Relaxed crystal structures

NiTi2V2N3 (P-3m1), relaxed in r2SCAN:
{"group": "P-3m1", "cell": {"a": 2.85, "c": 11.458}, "sites": [["Ni", "1a", 0, 0, 0], ["Ti", "2d", "1/3", "2/3", 0.3871], ["V", "2d", "1/3", "2/3", 0.8265], ["N", "1b", 0, 0, 0.5], ["N", "2c", 0, 0, 0.2713]]}

NiTi2V2N3 (P63/mmc), relaxed in r2SCAN:
{"group": "P6_3/mmc", "cell": {"a": 2.915, "c": 22.101}, "sites": [["Ni", "2c", "1/3", "2/3", 0.25], ["Ti", "4f", "1/3", "2/3", 0.0578], ["V", "4e", 0, 0, 0.1614], ["N", "2a", 0, 0, 0], ["N", "4f", "2/3", "1/3", 0.1129]]}

NiTi2V2N3 (P21/m), relaxed in r2SCAN:
{"group": "P2_1/m", "cell": {"a": 4.209, "b": 4.169, "c": 45.55, "beta": 92.41}, "sites": [["Ni", "2e", 0.8356, 0.25, 0.0005], ["V", "2e", 0.3499, 0.25, 0.0289], ["Ni", "2e", 0.6788, 0.75, 0.0255], ["Ni", "2e", 0.8482, 0.25, 0.055], ["Ni", "2e", 0.19, 0.75, 0.0545], ["V", "2e", 0.7013, 0.75, 0.0775], ["Ni", "2e", 0.3365, 0.25, 0.0851], ["V", "2e", 0.8227, 0.25, 0.1176], ["V", "2e", 0.3072, 0.75, 0.1188], ["N", "2e", 0.8121, 0.75, 0.1177], ["V", "2e", 0.3385, 0.25, 0.1585], ["V", "2e", 0.8444, 0.75, 0.1599], ["N", "2e", 0.84, 0.25, 0.1592], ["V", "2e", 0.8668, 0.25, 0.2014], ["V", "2e", 0.3688, 0.75, 0.201], ["N", "2e", 0.3665, 0.25, 0.2006], ["V", "2e", 0.3629, 0.25, 0.244], ["V", "2e", 0.8973, 0.75, 0.2438], ["N", "2e", 0.8702, 0.25, 0.2444], ["N", "2e", 0.3974, 0.75, 0.2441], ["Ti", "2e", 0.9027, 0.25, 0.289], ["Ti", "2e", 0.4069, 0.75, 0.2892], ["N", "2e", 0.4033, 0.25, 0.2901], ["N", "2e", 0.9065, 0.75, 0.2897], ["Ti", "2e", 0.4256, 0.25, 0.3373], ["Ti", "2e", 0.9266, 0.75, 0.3373], ["N", "2e", 0.9254, 0.25, 0.3363], ["N", "2e", 0.4259, 0.75, 0.3362], ["Ti", "2e", 0.9469, 0.25, 0.3833], ["Ti", "2e", 0.4468, 0.75, 0.3829], ["N", "2e", 0.447, 0.25, 0.3835], ["N", "2e", 0.9469, 0.75, 0.3833], ["Ti", "2e", 0.4682, 0.25, 0.43], ["Ti", "2e", 0.9681, 0.75, 0.4298], ["N", "2e", 0.9682, 0.25, 0.43], ["N", "2e", 0.4681, 0.75, 0.43], ["Ti", "2e", 0.9895, 0.25, 0.4768], ["Ti", "2e", 0.4896, 0.75, 0.4771], ["N", "2e", 0.4892, 0.25, 0.4764], ["N", "2e", 0.9893, 0.75, 0.4765]]}

NiTi2V2N3 (P3), relaxed in r2SCAN:
{"group": "P3", "cell": {"a": 5.086, "c": 32.099}, "sites": [["V", "1a", 0, 0, 0], ["Ni", "3d", 0.4986, -0.0013, 0.0004], ["V", "1b", "1/3", "2/3", 0.0616], ["Ni", "3d", 0.8301, 0.1669, 0.0644], ["V", "1a", 0, 0, 0.1289], ["V", "1b", "1/3", "2/3", 0.1339], ["V", "1c", "2/3", "1/3", 0.1307], ["N", "3d", 0.3312, 0, 0.1638], ["V", "3d", 0.6785, 0.0121, 0.1996], ["N", "1a", 0, 0, 0.2378], ["N", "1c", "2/3", "1/3", 0.2379], ["V", "3d", 0.3333, 0.0049, 0.2713], ["N", "1b", "1/3", "2/3", 0.3013], ["V", "3d", 0.6663, 0, 0.3398], ["N", "3d", 0.3331, 0.0001, 0.3742], ["Ti", "1a", 0, 0, 0.4121], ["Ti", "1b", "1/3", "2/3", 0.412], ["Ti", "1c", "2/3", "1/3", 0.412], ["N", "3d", 0.6671, 0.0004, 0.4509], ["Ti", "3d", 0.3338, -0.0004, 0.4904], ["N", "1a", 0, 0, 0.5283], ["N", "1b", "1/3", "2/3", 0.5283], ["N", "1c", "2/3", "1/3", 0.5283], ["Ti", "3d", 0.6659, -0.0004, 0.5664], ["N", "3d", 0.3331, -0.0003, 0.6053], ["Ti", "1a", 0, 0, 0.6442], ["Ti", "1b", "1/3", "2/3", 0.6445], ["Ti", "1c", "2/3", "1/3", 0.6443], ["N", "3d", 0.667, 0, 0.6825], ["Ti", "3d", 0.3332, 0.0007, 0.7203], ["N", "1a", 0, 0, 0.7598], ["N", "1b", "1/3", "2/3", 0.7596], ["N", "1c", "2/3", "1/3", 0.7597], ["Ti", "3d", 0.6667, -0.0006, 0.7987], ["N", "3d", 0.3305, -0.0016, 0.837], ["V", "1a", 0, 0, 0.8709], ["V", "1b", "1/3", "2/3", 0.87], ["V", "1c", "2/3", "1/3", 0.8686], ["V", "1c", "2/3", "1/3", 0.9402], ["Ni", "3d", 0.1666, 0.8316, 0.936]]}

NiTi2V2N3 (Cmcm), relaxed in r2SCAN:
{"group": "Cmcm", "cell": {"a": 2.89, "b": 26.675, "c": 4.152}, "sites": [["Ni", "4c", 0, 0.4775, 0.25], ["V", "4c", 0, 0.0557, 0.25], ["V", "4c", 0, 0.3873, 0.25], ["Ti", "4c", 0, 0.1622, 0.25], ["Ti", "4c", 0, 0.2783, 0.25], ["N", "4c", 0, 0.6065, 0.25], ["N", "4c", 0, 0.8354, 0.25], ["N", "4c", 0, 0.7209, 0.25]]}

NiTi2V2N3 (P21/m), relaxed in r2SCAN:
{"group": "P2_1/m", "cell": {"a": 4.186, "b": 4.163, "c": 46.027, "beta": 92.42}, "sites": [["Ni", "2e", 0.8341, 0.25, 0.0005], ["V", "2e", 0.3482, 0.25, 0.0286], ["Ni", "2e", 0.6806, 0.75, 0.0254], ["Ni", "2e", 0.8463, 0.25, 0.0544], ["Ni", "2e", 0.1915, 0.75, 0.0542], ["V", "2e", 0.7061, 0.75, 0.0772], ["Ni", "2e", 0.3318, 0.25, 0.0847], ["V", "2e", 0.816, 0.25, 0.1175], ["V", "2e", 0.3008, 0.75, 0.1176], ["N", "2e", 0.8047, 0.75, 0.1169], ["V", "2e", 0.3358, 0.25, 0.1586], ["V", "2e", 0.8504, 0.75, 0.1589], ["N", "2e", 0.8366, 0.25, 0.1593], ["Ti", "2e", 0.861, 0.25, 0.2033], ["V", "2e", 0.3573, 0.75, 0.2026], ["N", "2e", 0.3604, 0.25, 0.2031], ["N", "2e", 0.8599, 0.75, 0.2035], ["V", "2e", 0.3817, 0.25, 0.2483], ["V", "2e", 0.8832, 0.75, 0.248], ["N", "2e", 0.8771, 0.25, 0.2474], ["Ti", "2e", 0.9028, 0.25, 0.2913], ["V", "2e", 0.4025, 0.75, 0.2912], ["N", "2e", 0.403, 0.25, 0.2926], ["N", "2e", 0.9045, 0.75, 0.2922], ["Ti", "2e", 0.424, 0.25, 0.3375], ["Ti", "2e", 0.9236, 0.75, 0.3379], ["N", "2e", 0.9244, 0.25, 0.338], ["N", "2e", 0.4242, 0.75, 0.3375], ["Ti", "2e", 0.946, 0.25, 0.3843], ["Ti", "2e", 0.4465, 0.75, 0.3848], ["N", "2e", 0.446, 0.25, 0.3841], ["N", "2e", 0.946, 0.75, 0.3841], ["Ti", "2e", 0.4675, 0.25, 0.4305], ["Ti", "2e", 0.9676, 0.75, 0.4304], ["N", "2e", 0.9676, 0.25, 0.4306], ["N", "2e", 0.4677, 0.75, 0.4307], ["Ti", "2e", 0.9894, 0.25, 0.4771], ["Ti", "2e", 0.4892, 0.75, 0.4769], ["N", "2e", 0.4892, 0.25, 0.4769], ["N", "2e", 0.9891, 0.75, 0.4767]]}

NiTi2V2N3 (Pmmn), relaxed in r2SCAN:
{"group": "Pmmn", "origin": 2, "cell": {"a": 2.897, "b": 4.158, "c": 26.685}, "sites": [["Ni", "2b", 0.25, 0.75, 0.0106], ["Ni", "2a", 0.25, 0.25, 0.0594], ["V", "2a", 0.25, 0.25, 0.9083], ["V", "2a", 0.25, 0.25, 0.1474], ["N", "2b", 0.25, 0.75, 0.1418], ["Ti", "2a", 0.25, 0.25, 0.8026], ["N", "2b", 0.25, 0.75, 0.8002], ["Ti", "2a", 0.25, 0.25, 0.2569], ["N", "2b", 0.25, 0.75, 0.2559], ["Ti", "2a", 0.25, 0.25, 0.6867], ["N", "2b", 0.25, 0.75, 0.6861], ["Ti", "2a", 0.25, 0.25, 0.3715], ["N", "2b", 0.25, 0.75, 0.3707], ["V", "2a", 0.25, 0.25, 0.575], ["N", "2b", 0.25, 0.75, 0.574], ["V", "2a", 0.25, 0.25, 0.4748]]}

NiTi2V2N3 (P21/m), relaxed in r2SCAN:
{"group": "P2_1/m", "cell": {"a": 4.206, "b": 4.178, "c": 18.236, "beta": 89.75}, "sites": [["Ni", "2e", 0.1765, 0.25, 0.0012], ["Ni", "2e", 0.7117, 0.25, 0.081], ["Ti", "2e", 0.2509, 0.25, 0.3835], ["Ti", "2e", 0.2485, 0.25, 0.6165], ["Ti", "2e", 0.7502, 0.25, 0.5001], ["Ti", "2e", 0.7444, 0.25, 0.7344], ["V", "2e", 0.2281, 0.25, 0.1589], ["V", "2e", 0.2346, 0.25, 0.8412], ["V", "2e", 0.673, 0.25, 0.9455], ["V", "2e", 0.7548, 0.25, 0.267], ["N", "2e", 0.2561, 0.25, 0.2682], ["N", "2e", 0.2501, 0.25, 0.4999], ["N", "2e", 0.247, 0.25, 0.7319], ["N", "2e", 0.7521, 0.25, 0.3825], ["N", "2e", 0.7371, 0.25, 0.8435], ["N", "2e", 0.7485, 0.25, 0.6165]]}
